Relaxed structures: VCr2AlB4

In VCr2AlB4, every Al atom was replaced by Mg, Ga or In. Each began in the structure of VCr2AlB4, and the atoms and the lattice relaxed within its symmetry.

VCr2AlB4 (Pmmm), relaxed in MS1 (VASP):
{"group": "Pmmm", "cell": {"a": 2.934, "b": 2.959, "c": 8.056}, "sites": [["Al", "1g", 0, 0.5, 0.5], ["B", "2r", 0, 0.5, 0.2237], ["B", "2t", 0.5, 0.5, 0.1083], ["Cr", "2s", 0.5, 0, 0.2987], ["V", "1a", 0, 0, 0]]}

VCr2AlB4 (Pmmm), relaxed in HSE06 (our DFT code):
{"group": "Pmmm", "cell": {"a": 2.919, "b": 2.921, "c": 8.039}, "sites": [["Al", "1d", 0.5, 0, 0.5], ["B", "2s", 0.5, 0, 0.2251], ["B", "2t", 0.5, 0.5, 0.1084], ["Cr", "2r", 0, 0.5, 0.2975], ["V", "1a", 0, 0, 0]]}

VCr2InB4 (Pmmm), relaxed in MS1 (VASP):
{"group": "Pmmm", "cell": {"a": 2.938, "b": 2.97, "c": 8.779}, "sites": [["B", "2r", 0, 0.5, 0.2048], ["B", "2t", 0.5, 0.5, 0.0999], ["Cr", "2s", 0.5, 0, 0.2718], ["In", "1g", 0, 0.5, 0.5], ["V", "1a", 0, 0, 0]]}

VCr2InB4 (Pmmm), relaxed in HSE06 (our DFT code):
{"group": "Pmmm", "cell": {"a": 2.927, "b": 2.935, "c": 8.788}, "sites": [["B", "2r", 0, 0.5, 0.2071], ["B", "2t", 0.5, 0.5, 0.0995], ["Cr", "2s", 0.5, 0, 0.2692], ["In", "1g", 0, 0.5, 0.5], ["V", "1a", 0, 0, 0]]}
